Relaxed crystal structures

Nd2NCl (P63/mmc), relaxed in r2SCAN:
{"group": "P6_3/mmc", "cell": {"a": 3.681, "c": 14.014}, "sites": [["Nd", "4f", "1/3", "2/3", 0.594], ["N", "2a", 0, 0, 0], ["Cl", "2c", "1/3", "2/3", 0.25]]}

Hf2HgN (P63/mmc), relaxed in r2SCAN:
{"group": "P6_3/mmc", "cell": {"a": 3.273, "c": 14.235}, "sites": [["Hf", "4f", "1/3", "2/3", 0.584], ["Hg", "2c", "1/3", "2/3", 0.25], ["N", "2a", 0, 0, 0]]}

Y2MgN (P63/mmc), relaxed in r2SCAN:
{"group": "P6_3/mmc", "cell": {"a": 3.482, "c": 16.825}, "sites": [["Y", "4f", "1/3", "2/3", 0.5793], ["Mg", "2c", "1/3", "2/3", 0.25], ["N", "2a", 0, 0, 0]]}
